Relaxed point defects in Ca4As2O (I4/mmm)

Each is one defect in a periodic cell, named by the atoms that it adds and removes. Nearby atoms may have rearranged, and its site needn't be the most stable one. Unless it was free, the lattice is the bulk crystal's, which may come from another functional.

O in place of one Ca atom (As14Ca27O8, charge -2), relaxed in r2SCAN+rVV10:
49
Lattice="9.0386 -4.5193 0 2.2596 6.7789 -7.6643 2.2596 6.7789 7.6643" pbc="T T T"
As 4.396 4.606 -5.605
As 8.798 4.49 -5.514
Ca 6.771 2.248 -5.079
Ca 11.08 2.297 -5.069
Ca 6.858 6.728 -5.075
Ca 4.474 4.551 -2.667
Ca 8.994 4.477 -2.611
Ca 4.519 9.048 -2.589
Ca 9.019 -0.167 -2.535
As 2.34 2.287 -2.195
As 11.256 6.691 -2.238
As 6.854 2.216 -2.14
As 11.246 2.241 -2.121
As 6.783 6.781 -2.117
O 4.51 4.543 -0.204
Ca 6.812 -0.245 -0.051
O 4.47 0.019 -0.094
Ca 4.679 2.248 -0.135
Ca 2.221 4.368 -0.061
Ca 4.443 6.775 -0.066
Ca 9.125 6.827 -0.084
O 4.507 9.046 -0.104
Ca 6.762 9.014 -0.056
O 9.027 9.074 -0.069
Ca 11.338 9.344 -0.082
Ca 4.492 11.349 -0.092
O 9.03 -0.019 0.041
O 9.017 4.523 0.002
Ca 11.277 4.514 -0.047
Ca 6.767 4.58 -0.048
Ca 8.786 11.367 -0.042
Ca 8.997 2.201 0.083
Ca 2.009 0.47 0.175
O 1.004 1.828 1.991
As 6.652 2.325 2.044
As 6.749 6.834 2.047
As 2.293 6.819 2.068
As 11.249 6.786 2.069
As 2.827 2.344 2.23
Ca 9.077 -0.636 2.373
Ca 9.005 4.577 2.545
Ca 4.541 4.725 2.644
Ca 4.504 9.083 2.571
Ca 6.787 2.283 4.957
Ca 11.28 2.387 5.085
Ca 6.686 6.784 5.072
As 8.877 4.55 5.428
As 4.457 4.522 5.52
O 11.22 2.212 7.411

O in place of one Ca atom (As14Ca27O8, charge -4), relaxed in r2SCAN+rVV10:
49
Lattice="9.0386 -4.5193 0 2.2596 6.7789 -7.6643 2.2596 6.7789 7.6643" pbc="T T T"
As 4.47 4.357 -5.59
Ca 11.344 3.545 -5.474
As 8.532 4.256 -5.448
Ca 6.864 6.599 -5.05
Ca 6.602 2.149 -5.023
Ca 9.373 0.258 -2.913
Ca 4.383 4.442 -2.63
Ca 8.953 4.467 -2.635
Ca 4.588 9.052 -2.607
As 11.372 2.485 -2.353
As 2.423 2.136 -2.198
As 6.744 2.32 -2.162
As 6.725 6.741 -2.088
As 11.312 6.772 -1.994
O 9.142 0.2 -0.829
Ca 9.039 2.212 -0.161
O 8.986 4.484 -0.154
O 4.588 -0.111 -0.093
Ca 6.721 4.514 -0.06
Ca 11.262 4.514 -0.086
Ca 4.286 6.66 -0.096
Ca 9.017 6.736 -0.059
O 8.97 8.962 -0.146
O 9.046 -4.459 0.028
Ca 2.276 0.081 0.049
Ca 4.763 2.117 0.01
O 4.43 4.428 -0.03
Ca 6.711 8.945 -0.01
O 4.477 8.992 0.032
Ca 8.934 11.234 -0.014
Ca 7.361 -0.645 0.123
Ca 11.287 9.09 0.052
Ca 1.838 3.871 0.194
Ca 4.498 11.352 0.159
O 9.081 -1.152 1.499
As 11.121 6.612 1.98
As 6.931 2.22 2.065
As 6.717 6.677 2.07
As 2.258 6.773 2.096
As 2.869 2.056 2.255
Ca 4.481 4.508 2.58
Ca 9.016 4.468 2.598
Ca 4.507 8.896 2.557
Ca 9.122 0.426 2.906
Ca 6.692 2.273 5.064
Ca 6.9 6.698 5.148
Ca 11.32 2.544 5.282
As 8.871 4.351 5.478
As 4.44 4.507 5.581

O in place of one Ca atom (As14Ca27O8, charge -3, atomic moments summing to 0.6 μB), loosely relaxed in r2SCAN+rVV10:
49
Lattice="9.0386 -4.5193 0 2.2596 6.7789 -7.6643 2.2596 6.7789 7.6643" pbc="T T T"
As 4.492 4.409 -5.603
Ca 11.329 3.354 -5.436
As 8.57 4.292 -5.445
Ca 6.832 6.565 -5.08
Ca 6.631 2.162 -5.042
Ca 9.311 0.196 -2.861
Ca 4.384 4.456 -2.649
Ca 8.964 4.486 -2.621
Ca 4.552 9.085 -2.55
As 11.347 2.467 -2.342
As 2.42 2.148 -2.197
As 6.749 2.332 -2.177
As 6.719 6.767 -2.107
As 11.32 6.778 -2.005
O 9.141 0.195 -0.75
Ca 9.021 2.228 -0.16
O 4.576 -0.092 -0.08
Ca 6.71 4.539 -0.071
O 8.977 4.499 -0.132
Ca 11.253 4.522 -0.057
Ca 4.285 6.671 -0.105
Ca 9.019 6.753 -0.056
O 8.975 8.98 -0.141
O 9.043 -4.474 0.023
Ca 2.263 0.088 -0.011
Ca 4.778 2.128 -0.023
O 4.42 4.437 -0.028
O 4.474 9.002 0.034
Ca 6.714 8.96 -0.008
Ca 11.291 9.095 0.02
Ca 8.935 11.253 -0.04
Ca 7.402 -0.715 0.14
Ca 1.902 3.917 0.158
Ca 4.498 11.354 0.159
O 9.233 -1.349 1.551
As 11.132 6.646 1.995
As 6.871 2.188 2.064
As 11.257 2.241 2.09
As 6.717 6.701 2.062
As 2.848 2.117 2.266
Ca 9.003 4.481 2.594
Ca 4.492 4.588 2.592
Ca 4.507 8.902 2.562
Ca 9.097 0.333 2.883
Ca 6.686 2.278 5.057
Ca 6.917 6.717 5.133
Ca 11.306 2.527 5.253
As 8.884 4.372 5.475
As 4.438 4.515 5.572

As in place of one O atom (As15Ca28O6, charge -1), loosely relaxed in r2SCAN+rVV10:
49
Lattice="9.0386 -4.5193 0 2.2596 6.7789 -7.6643 2.2596 6.7789 7.6643" pbc="T T T"
As 4.568 4.455 -5.544
As 8.988 4.593 -5.541
Ca 6.722 2.265 -5.031
Ca 11.29 2.254 -4.966
Ca 6.833 6.761 -5.03
Ca 9.046 0.042 -2.657
Ca 4.502 9 -2.66
Ca 4.528 4.502 -2.646
Ca 9.03 4.538 -2.645
As 2.35 2.326 -2.121
As 6.808 2.272 -2.114
As 11.211 6.705 -2.123
As 2.267 6.772 -2.086
As 6.754 6.759 -2.112
Ca 9.049 -2.027 0.006
Ca 2.49 0.019 -0.001
O 4.649 0.009 -0.009
Ca 6.825 0.034 -0.004
O 9.077 0.135 -0.008
Ca 4.565 2.274 -0.005
Ca 9.048 2.315 -0.007
Ca 2.293 4.544 -0.004
O 4.541 4.497 -0.005
Ca 6.779 4.519 -0.002
O 9.018 4.54 0.003
Ca 11.266 4.493 -0.004
Ca 4.511 6.722 -0.001
Ca 8.996 6.763 -0.003
O 4.482 8.901 0
Ca 6.734 9.002 -0.008
O 8.909 9.028 -0.002
Ca 11.069 9.019 -0.002
Ca 4.511 11.064 -0.011
As 2.35 2.333 2.111
As 6.808 2.276 2.103
As 11.293 2.263 2.077
As 11.213 6.71 2.113
As 6.749 6.767 2.105
Ca 4.532 4.499 2.645
Ca 9.031 4.535 2.646
Ca 9.057 0.041 2.653
Ca 4.512 8.992 2.65
Ca 6.731 2.28 5.022
Ca 2.268 6.784 4.96
Ca 6.835 6.767 5.023
As 4.57 4.444 5.536
As 8.992 4.582 5.539
Ca 6.779 4.518 7.661
As 2.259 6.778 7.66

As in place of one Ca atom (As15Ca27O7, charge +1), loosely relaxed in r2SCAN+rVV10:
49
Lattice="9.0386 -4.5193 0 2.2596 6.7789 -7.6643 2.2596 6.7789 7.6643" pbc="T T T"
As 8.884 4.609 -5.556
As 4.299 4.616 -5.459
Ca 6.789 6.865 -5.054
Ca 6.857 2.235 -5.02
As 2.267 6.145 -4.795
Ca 9.043 4.545 -2.703
Ca 4.528 9.051 -2.669
Ca 4.562 4.468 -2.574
Ca 9.016 -0.134 -2.533
As 2.254 6.628 -2.295
As 2.277 2.271 -2.101
As 6.81 2.256 -2.108
As 6.8 6.792 -2.11
As 11.249 6.775 -2.093
O 4.542 4.537 -0.069
O 4.519 9.051 -0.122
Ca 4.532 11.351 -0.134
Ca 4.512 -2.232 -0.021
O 4.475 0.019 0.04
Ca 6.757 -0.008 0.005
O 9.028 -0.032 0.004
Ca 9.025 2.247 -0.032
Ca 4.537 2.269 -0.006
Ca 2.265 4.466 0
Ca 6.802 4.521 -0.019
Ca 11.323 4.573 -0.007
Ca 4.563 6.784 -0.031
Ca 9.017 6.803 -0.039
Ca 6.772 9.049 -0.024
Ca 2.197 0.068 0.058
O 9.078 4.534 0.068
Ca 11.336 9.091 0.056
Ca 9.012 -2.32 0.241
O 9.036 9.059 0.15
As 2.281 6.824 1.988
As 6.801 2.284 2.095
As 2.362 2.373 2.115
As 6.815 6.809 2.1
As 11.494 6.84 2.202
Ca 9.06 0.045 2.632
Ca 8.955 4.437 2.62
Ca 4.534 4.542 2.622
Ca 4.537 9.004 2.651
Ca 6.794 2.288 5.02
Ca 11.303 2.381 4.994
Ca 6.745 6.799 5.047
As 9.004 4.549 5.548
As 4.563 4.507 5.56
O 11.282 2.286 7.267

As in place of one Ca atom (As15Ca27O7, charge -1), loosely relaxed in r2SCAN+rVV10:
49
Lattice="9.0386 -4.5193 0 2.2596 6.7789 -7.6643 2.2596 6.7789 7.6643" pbc="T T T"
As 4.573 4.46 -5.587
As 8.881 4.65 -5.579
Ca 6.803 2.234 -5.04
Ca 6.739 6.797 -4.981
As 3.53 6.791 -4.706
Ca 9.064 -0.027 -2.687
Ca 9.093 4.434 -2.687
Ca 4.508 4.652 -2.643
Ca 4.501 9.016 -2.631
As 11.25 2.248 -2.083
As 2.243 2.313 -2.126
As 6.79 2.257 -2.125
As 11.256 6.737 -2.12
As 6.778 6.809 -2.064
O 4.462 0.021 -0.172
Ca 2.192 0.007 -0.103
Ca 4.518 2.27 -0.077
Ca 6.743 -0.02 -0.039
Ca 8.993 2.236 -0.001
Ca 2.225 4.518 -0.035
O 4.504 4.535 0.015
Ca 6.767 4.527 -0.041
O 9.01 4.49 -0.038
Ca 11.273 4.522 -0.012
Ca 4.49 6.794 0.037
Ca 9.028 6.763 -0.019
Ca 6.761 9.04 -0.026
O 9.039 9.04 0.015
O 9.004 -0.043 0.096
Ca 11.32 9.039 0.139
O 4.502 9.068 0.097
Ca 9.001 -2.344 0.189
Ca 4.479 11.369 0.172
As 11.266 2.227 2.08
As 2.359 2.334 2.076
As 6.745 2.271 2.098
As 11.161 6.676 2.091
As 6.742 6.796 2.104
Ca 8.955 0.029 2.602
Ca 4.561 4.525 2.623
Ca 9.006 4.514 2.612
Ca 4.452 8.997 2.619
Ca 11.183 2.244 5.02
Ca 6.76 6.784 5.037
Ca 6.805 2.27 5.066
As 4.489 4.465 5.554
As 9.006 4.531 5.553
O 11.253 2.255 7.272
Ca 6.768 4.535 7.63

As in place of one Ca atom (As15Ca27O7, charge -3), relaxed in r2SCAN+rVV10:
49
Lattice="9.0386 -4.5193 0 2.2596 6.7789 -7.6643 2.2596 6.7789 7.6643" pbc="T T T"
As 4.841 4.43 -5.654
As 8.97 4.783 -5.678
Ca 6.792 2.178 -5.041
Ca 6.852 6.817 -5.009
As 10.358 1.311 -4.715
Ca 9.363 3.986 -3.018
Ca 4.111 4.809 -2.965
Ca 4.521 9.118 -2.673
Ca 9.063 -0.054 -2.61
As 2.306 2.34 -2.088
As 6.881 2.259 -2.122
As 11.331 6.738 -2.124
As 6.685 6.894 -2.107
As 2.411 6.887 -1.848
O 4.522 0.062 -0.188
Ca 6.793 4.547 -0.206
Ca 9.011 6.759 -0.199
Ca 6.801 0.05 -0.078
Ca 4.543 2.325 -0.079
O 9.122 9.028 -0.126
O 9.077 0.005 0.042
Ca 9.088 2.282 0.046
Ca 11.315 4.56 -0.012
Ca 6.816 9.11 0.002
Ca 9.072 -2.288 0.136
Ca 2.26 0.014 0.108
O 9.027 4.521 0.132
Ca 2.313 4.568 0.056
Ca 4.581 6.844 0.084
O 4.575 4.576 0.16
Ca 11.401 9.034 0.23
O 4.549 9.143 0.268
Ca 4.554 11.425 0.35
As 10.933 6.551 2.032
As 2.389 2.345 2.076
As 6.795 2.277 2.084
As 6.793 6.82 2.097
As 2.261 6.782 2.151
Ca 9.028 0.045 2.61
Ca 4.601 4.519 2.587
Ca 8.925 4.506 2.589
Ca 4.442 9.05 2.651
Ca 6.737 6.805 5.044
Ca 11.278 2.211 5.075
Ca 6.881 2.311 5.075
As 9.066 4.531 5.548
As 4.553 4.525 5.562
O 2.304 6.809 7.322
Ca 6.861 4.546 7.596

As in place of one Ca atom (As15Ca27O7, charge -2, atomic moments summing to 0.5 μB), loosely relaxed in r2SCAN+rVV10:
49
Lattice="9.0386 -4.5193 0 2.2596 6.7789 -7.6643 2.2596 6.7789 7.6643" pbc="T T T"
As 4.68 4.43 -5.566
As 8.974 4.794 -5.609
As 9.851 1.929 -4.972
Ca 6.813 2.241 -5.028
Ca 6.801 6.824 -5.019
Ca 9.197 4.243 -2.786
Ca 4.441 4.652 -2.7
Ca 4.499 9.081 -2.664
Ca 9.128 0.074 -2.632
As 2.316 2.325 -2.106
As 6.809 2.276 -2.091
As 11.315 6.735 -2.105
As 6.77 6.815 -2.112
As 2.369 6.795 -1.976
O 4.519 0.029 -0.094
Ca 6.804 0.027 -0.071
Ca 6.813 4.523 -0.08
Ca 9.047 6.753 -0.092
O 9.109 9.02 -0.073
Ca 11.377 9.081 -0.085
Ca 4.553 -2.248 -0.013
O 9.071 -0.017 0.034
Ca 4.533 2.291 -0.041
Ca 9.093 2.252 0.045
Ca 2.302 4.541 0.016
Ca 11.341 4.491 -0.026
O 4.572 4.557 0.011
Ca 4.573 6.813 0.028
Ca 6.816 9.084 -0.009
Ca 9.066 -2.309 0.146
Ca 2.248 0.002 0.124
O 9.064 4.502 0.089
O 4.566 9.1 0.14
Ca 4.508 11.41 0.299
As 6.804 2.264 2.098
As 2.397 2.361 2.09
As 11.152 6.471 2.129
As 2.295 6.77 2.12
As 6.824 6.779 2.113
Ca 9.066 0.031 2.627
Ca 4.567 4.515 2.601
Ca 8.976 4.484 2.613
Ca 4.578 8.96 2.619
Ca 2.354 6.769 5.026
Ca 6.805 2.284 5.063
Ca 6.757 6.776 5.077
As 9.049 4.566 5.543
As 4.566 4.497 5.557
O 2.326 6.793 7.257

Ca in place of one O atom (As14Ca29O6, charge +2), relaxed in r2SCAN+rVV10:
49
Lattice="9.0386 -4.5193 0 2.2596 6.7789 -7.6643 2.2596 6.7789 7.6643" pbc="T T T"
As 4.503 4.621 -5.56
As 8.988 4.509 -5.511
Ca 6.724 2.358 -4.973
Ca 11.277 2.294 -4.856
Ca 6.712 6.752 -4.948
Ca 9.018 0.094 -2.55
Ca 8.974 4.503 -2.561
Ca 4.519 4.624 -2.558
Ca 4.437 8.933 -2.554
As 2.29 2.381 -2.117
As 6.831 2.31 -2.013
As 11.268 2.278 -1.959
As 11.128 6.702 -2.027
As 6.71 6.763 -1.986
Ca 9.028 -2.289 -0.077
O 4.516 -0.003 -0.116
Ca 4.501 2.235 -0.07
Ca 4.469 11.35 -0.128
Ca 2.251 0.001 -0.042
Ca 8.98 11.306 -0.005
O 9.017 -0.038 0.075
Ca 9.003 2.249 0.134
Ca 2.235 4.519 0.065
O 4.489 4.487 0.14
Ca 6.736 4.513 0.102
Ca 11.238 4.532 0.104
Ca 8.96 6.782 0.115
Ca 6.714 9.045 0.075
O 8.969 9.045 0.093
O 4.46 9.105 0.101
Ca 6.771 -0.024 0.169
O 8.983 4.52 0.25
Ca 4.473 6.787 0.182
Ca 11.198 9.054 0.182
As 2.188 2.169 2.102
As 6.749 2.181 2.181
As 11.253 2.237 2.185
As 11.236 6.857 2.166
As 6.701 6.822 2.253
Ca 4.463 4.019 2.585
Ca 4.505 9.569 2.578
Ca 8.962 -0.189 2.658
Ca 8.963 4.57 2.668
Ca 4.393 6.797 4.008
Ca 10.493 2.192 4.946
Ca 6.671 2.17 5.116
Ca 7.255 6.83 5.165
As 4.47 4.416 5.549
As 8.985 4.528 5.638

Ca in place of one O atom (As14Ca29O6, charge +4), loosely relaxed in r2SCAN+rVV10:
49
Lattice="9.0386 -4.5193 0 2.2596 6.7789 -7.6643 2.2596 6.7789 7.6643" pbc="T T T"
As 4.44 4.676 -5.576
As 9.043 4.477 -5.518
Ca 6.725 2.358 -4.973
Ca 6.715 6.762 -4.941
Ca 11.248 2.3 -4.751
Ca 4.541 4.653 -2.555
Ca 9.009 0.114 -2.546
Ca 8.968 4.514 -2.547
Ca 4.424 8.921 -2.548
As 2.17 2.283 -2.087
As 6.822 2.314 -2.042
As 6.719 6.774 -1.996
As 11.171 6.763 -1.996
As 11.283 2.277 -1.931
Ca 2.344 0.014 -0.057
O 4.53 -0.004 -0.125
Ca 4.516 2.248 -0.117
Ca 4.451 11.258 -0.093
Ca 9.008 -2.195 -0.016
O 9.004 -0.026 0.047
Ca 2.23 4.532 0.045
Ca 8.977 11.309 0.012
Ca 8.997 2.253 0.125
O 4.479 4.479 0.124
Ca 6.734 4.514 0.11
Ca 11.237 4.506 0.125
Ca 8.96 6.773 0.118
Ca 6.718 9.029 0.086
O 4.465 9.096 0.113
O 8.959 9.056 0.101
Ca 11.116 9.056 0.145
Ca 6.761 0.005 0.189
Ca 4.487 6.781 0.185
O 8.988 4.522 0.263
As 2.136 2.124 2.086
As 11.262 2.212 2.148
As 11.309 6.922 2.141
As 6.73 2.188 2.198
As 6.773 6.82 2.243
Ca 4.398 3.981 2.571
Ca 4.501 9.577 2.626
Ca 8.974 -0.166 2.684
Ca 8.938 4.536 2.66
Ca 4.471 6.785 3.921
Ca 10.574 2.184 4.829
Ca 6.661 2.172 5.107
Ca 7.29 6.794 5.155
As 4.376 4.489 5.571
As 9.03 4.459 5.657

Ca in place of one O atom (As14Ca29O6, charge +3, atomic moments summing to 0.3 μB), relaxed in r2SCAN+rVV10:
49
Lattice="9.0386 -4.5193 0 2.2596 6.7789 -7.6643 2.2596 6.7789 7.6643" pbc="T T T"
As 4.473 4.648 -5.57
As 9.015 4.486 -5.519
Ca 6.725 2.354 -4.971
Ca 6.713 6.758 -4.943
Ca 11.258 2.293 -4.797
Ca 9.004 0.096 -2.552
Ca 8.97 4.515 -2.556
Ca 4.527 4.628 -2.558
Ca 4.427 8.931 -2.554
As 2.219 2.321 -2.104
As 6.824 2.31 -2.019
As 11.165 6.735 -2.011
As 6.712 6.77 -1.989
As 11.267 2.272 -1.944
O 4.516 -0.006 -0.115
Ca 4.504 2.237 -0.089
Ca 4.457 11.311 -0.098
Ca 9.012 -2.246 -0.038
Ca 2.288 0.008 -0.045
Ca 8.978 11.307 0.003
O 9.01 -0.034 0.085
Ca 8.996 2.252 0.132
Ca 2.23 4.523 0.061
O 4.48 4.481 0.138
Ca 6.734 4.516 0.108
Ca 11.236 4.522 0.109
Ca 8.963 6.78 0.11
Ca 6.715 9.039 0.075
O 4.461 9.103 0.11
O 8.965 9.052 0.083
Ca 6.765 -0.012 0.181
O 8.985 4.522 0.248
Ca 4.48 6.782 0.179
Ca 11.163 9.053 0.158
As 2.157 2.146 2.092
As 6.735 2.183 2.182
As 11.256 2.234 2.174
As 6.748 6.825 2.241
As 11.271 6.889 2.152
Ca 4.43 3.993 2.577
Ca 4.495 9.576 2.591
Ca 8.964 -0.168 2.668
Ca 8.959 4.552 2.664
Ca 4.461 6.79 3.932
Ca 10.57 2.19 4.909
Ca 6.676 2.175 5.109
Ca 7.282 6.806 5.163
As 4.416 4.474 5.559
As 9.008 4.491 5.651

Ca in place of one As atom (As13Ca29O7, charge +1, atomic moments summing to 0.6 μB), loosely relaxed in r2SCAN+rVV10:
49
Lattice="9.0386 -4.5193 0 2.2596 6.7789 -7.6643 2.2596 6.7789 7.6643" pbc="T T T"
Ca 6.812 4.481 -7.579
O 2.273 6.691 -7.504
As 4.537 4.421 -5.534
As 9.065 4.495 -5.44
Ca 2.22 6.129 -5.089
Ca 6.851 2.148 -4.986
Ca 6.739 6.76 -4.996
Ca 11.293 4.196 -3.562
Ca 8.917 -0.212 -2.588
Ca 4.568 4.34 -2.589
Ca 8.475 4.534 -2.524
Ca 5.116 9.117 -2.53
As 11.349 6.784 -2.156
As 2.221 2.192 -2.051
As 6.674 2.179 -2.049
As 6.815 6.812 -2.047
Ca 9.068 2.259 -0.201
Ca 11.295 4.522 -0.067
Ca 4.505 6.761 -0.117
O 4.578 9.003 -0.066
Ca 4.557 11.227 -0.118
O 9.035 -0.011 -0.009
Ca 2.247 4.439 0.002
O 4.488 4.497 -0.041
O 8.979 4.491 -0.018
Ca 9.044 6.735 0.004
Ca 11.328 8.984 0.014
Ca 2.261 -0.042 0.073
Ca 6.772 -0.01 0.077
Ca 4.495 2.221 0.079
O 9.086 8.994 0.109
Ca 9.028 -2.316 0.174
O 4.513 -0.036 0.219
Ca 6.735 4.491 0.151
Ca 6.837 8.979 0.169
As 2.269 6.795 2.006
As 6.766 2.27 2.126
As 11.276 6.623 2.066
As 6.76 6.739 2.136
As 2.244 2.298 2.219
Ca 9.057 0.333 2.565
Ca 9.029 4.448 2.614
Ca 4.508 8.936 2.632
Ca 4.516 4.599 2.652
Ca 2.296 6.817 5.018
Ca 6.825 2.272 5.071
Ca 6.79 6.75 5.057
As 9.05 4.473 5.619
As 4.636 4.565 5.604

Ca in place of one As atom (As13Ca29O7, charge +3), relaxed in r2SCAN+rVV10:
49
Lattice="9.0386 -4.5193 0 2.2596 6.7789 -7.6643 2.2596 6.7789 7.6643" pbc="T T T"
Ca 6.823 4.509 -7.571
O 2.347 6.772 -7.394
As 4.56 4.5 -5.543
As 9.102 4.544 -5.418
Ca 6.371 2.225 -5.091
Ca 2.876 6.806 -5.088
Ca 6.809 6.869 -5.035
Ca 9.2 2.256 -3.702
Ca 4.646 4.409 -2.605
Ca 4.626 9.237 -2.583
Ca 8.953 -0.597 -2.492
Ca 8.995 5.14 -2.509
As 2.295 2.193 -2.087
As 6.838 2.211 -2.136
As 6.739 6.872 -2.097
As 11.352 6.87 -2.018
O 4.537 4.53 -0.22
Ca 2.333 -0.014 -0.109
O 9.076 -0.038 -0.077
O 9.055 4.558 -0.071
O 4.507 9.05 -0.084
Ca 6.771 9.063 -0.065
O 4.579 -0.008 0.012
Ca 4.572 2.254 -0.013
Ca 9.035 2.26 -0.032
Ca 2.29 4.474 -0.025
Ca 6.795 4.531 -0.004
Ca 11.302 4.578 0.036
Ca 4.549 6.789 -0.023
Ca 6.822 -0.015 0.056
Ca 4.544 11.315 0.104
Ca 9.08 -2.299 0.191
Ca 9.041 6.817 0.186
O 9.033 9.042 0.186
Ca 11.337 9.031 0.168
As 2.271 6.776 2.004
As 2.384 2.327 2.124
As 6.825 2.271 2.085
As 6.714 6.739 2.107
As 11.304 6.747 2.244
Ca 9.125 0.08 2.676
Ca 9 4.416 2.664
Ca 4.567 4.53 2.669
Ca 4.545 8.972 2.662
Ca 2.271 6.75 4.996
Ca 6.826 2.292 5.057
Ca 6.826 6.683 5.067
As 4.555 4.538 5.59
As 9.034 4.386 5.653

Ca in place of one As atom (As13Ca29O7, charge +5), relaxed in r2SCAN+rVV10:
49
Lattice="9.0386 -4.5193 0 2.2596 6.7789 -7.6643 2.2596 6.7789 7.6643" pbc="T T T"
Ca 6.818 4.506 -7.552
O 2.347 6.775 -7.529
As 4.54 4.519 -5.536
As 9.176 4.509 -5.407
Ca 2.811 6.798 -5.271
Ca 6.356 2.223 -5.098
Ca 6.745 6.883 -5.036
Ca 9.161 2.267 -3.715
Ca 4.748 4.351 -2.596
Ca 4.697 9.304 -2.589
Ca 8.886 -0.629 -2.51
Ca 8.905 5.194 -2.519
As 6.88 2.206 -2.128
As 2.323 2.269 -2.08
As 6.649 6.879 -2.093
As 11.335 6.813 -2.011
Ca 2.354 0.009 -0.156
O 9.103 -0.009 -0.195
O 4.533 4.545 -0.224
O 9.077 4.537 -0.182
O 4.49 9.035 -0.14
Ca 6.768 9.066 -0.059
O 4.594 -0.007 0.009
Ca 4.596 2.253 0.003
Ca 6.801 4.53 0.012
Ca 4.574 11.308 0.042
Ca 9.071 -2.285 0.125
Ca 6.831 -0.032 0.073
Ca 8.966 2.257 0.074
Ca 2.301 4.401 0.075
Ca 4.613 6.79 0.088
Ca 11.325 9.015 0.117
Ca 11.309 4.657 0.155
Ca 9.037 6.805 0.19
O 9.024 9.029 0.174
As 2.261 6.783 1.962
As 2.352 2.303 2.126
As 6.816 2.257 2.105
As 6.75 6.718 2.127
As 11.366 6.794 2.259
Ca 9.113 0.029 2.747
Ca 4.601 4.516 2.701
Ca 4.595 9.022 2.712
Ca 8.935 4.405 2.751
Ca 2.277 6.75 5.01
Ca 6.792 2.294 5.078
Ca 6.849 6.682 5.083
As 4.582 4.556 5.599
As 9.003 4.365 5.675

Ca in place of one As atom (As13Ca29O7, charge +2, atomic moments summing to 0.3 μB), relaxed in r2SCAN+rVV10:
49
Lattice="9.0386 -4.5193 0 2.2596 6.7789 -7.6643 2.2596 6.7789 7.6643" pbc="T T T"
Ca 6.81 4.48 -7.562
O 2.268 6.688 -7.501
As 4.527 4.411 -5.507
As 9.072 4.464 -5.451
Ca 2.189 6.146 -5.081
Ca 6.848 2.124 -4.995
Ca 6.724 6.76 -4.998
Ca 11.319 4.249 -3.619
Ca 8.889 -0.207 -2.578
Ca 4.57 4.335 -2.577
Ca 8.46 4.529 -2.55
Ca 5.128 9.118 -2.543
As 11.35 6.743 -2.156
As 6.667 2.162 -2.05
As 2.223 2.214 -2.047
As 6.811 6.798 -2.047
Ca 9.019 2.249 -0.169
O 9.004 4.48 -0.164
O 4.493 4.502 -0.062
Ca 4.535 6.764 -0.097
O 4.574 9.003 -0.085
Ca 4.556 11.228 -0.107
O 9.03 -0.009 -0.009
Ca 2.247 4.45 0.014
Ca 11.306 4.507 -0.047
Ca 9.05 6.728 -0.008
Ca 11.321 8.98 0.021
Ca 2.261 -0.033 0.091
Ca 6.764 -0.028 0.096
Ca 4.501 2.224 0.09
Ca 6.745 4.487 0.132
O 9.079 8.99 0.08
Ca 9.032 -2.313 0.171
O 4.511 -0.035 0.234
Ca 6.836 8.984 0.173
As 2.274 6.8 2.002
As 6.785 2.285 2.133
As 11.258 6.619 2.09
As 6.779 6.72 2.125
As 2.256 2.314 2.211
Ca 9.068 0.361 2.554
Ca 4.504 8.953 2.644
Ca 9.034 4.454 2.666
Ca 4.531 4.602 2.656
Ca 2.313 6.832 5.023
Ca 6.801 2.284 5.082
Ca 6.784 6.752 5.053
As 9.054 4.45 5.639
As 4.639 4.574 5.622

Ca in place of one As atom (As13Ca29O7, charge +4, atomic moments summing to 0.2 μB), relaxed in r2SCAN+rVV10:
49
Lattice="9.0386 -4.5193 0 2.2596 6.7789 -7.6643 2.2596 6.7789 7.6643" pbc="T T T"
Ca 6.82 4.509 -7.559
O 2.347 6.772 -7.455
As 4.547 4.509 -5.537
As 9.137 4.526 -5.409
Ca 2.848 6.802 -5.168
Ca 6.365 2.22 -5.092
Ca 6.78 6.877 -5.038
Ca 9.182 2.262 -3.706
Ca 4.704 4.374 -2.606
Ca 4.67 9.272 -2.589
Ca 8.92 -0.614 -2.495
Ca 8.948 5.168 -2.508
As 2.31 2.229 -2.083
As 6.86 2.206 -2.135
As 6.69 6.875 -2.099
As 11.344 6.843 -2.014
O 4.533 4.538 -0.231
O 9.066 4.549 -0.155
Ca 2.344 -0.001 -0.127
O 9.087 -0.028 -0.148
O 4.496 9.041 -0.129
Ca 6.768 9.064 -0.062
O 4.586 -0.006 0.018
Ca 4.586 2.254 -0.004
Ca 9 2.256 0.014
Ca 2.294 4.43 0.031
Ca 6.798 4.531 0.002
Ca 4.582 6.789 0.032
Ca 6.826 -0.025 0.067
Ca 11.305 4.626 0.099
Ca 11.33 9.025 0.14
Ca 4.56 11.311 0.077
Ca 9.073 -2.294 0.162
Ca 9.035 6.811 0.186
O 9.026 9.035 0.174
As 2.264 6.782 1.979
As 2.369 2.32 2.131
As 6.827 2.265 2.095
As 6.731 6.727 2.117
As 11.323 6.77 2.248
Ca 9.118 0.057 2.719
Ca 8.969 4.413 2.715
Ca 4.587 4.526 2.686
Ca 4.568 8.994 2.69
Ca 2.275 6.752 5.005
Ca 6.811 2.294 5.073
Ca 6.84 6.684 5.077
As 4.569 4.546 5.596
As 9.018 4.377 5.663
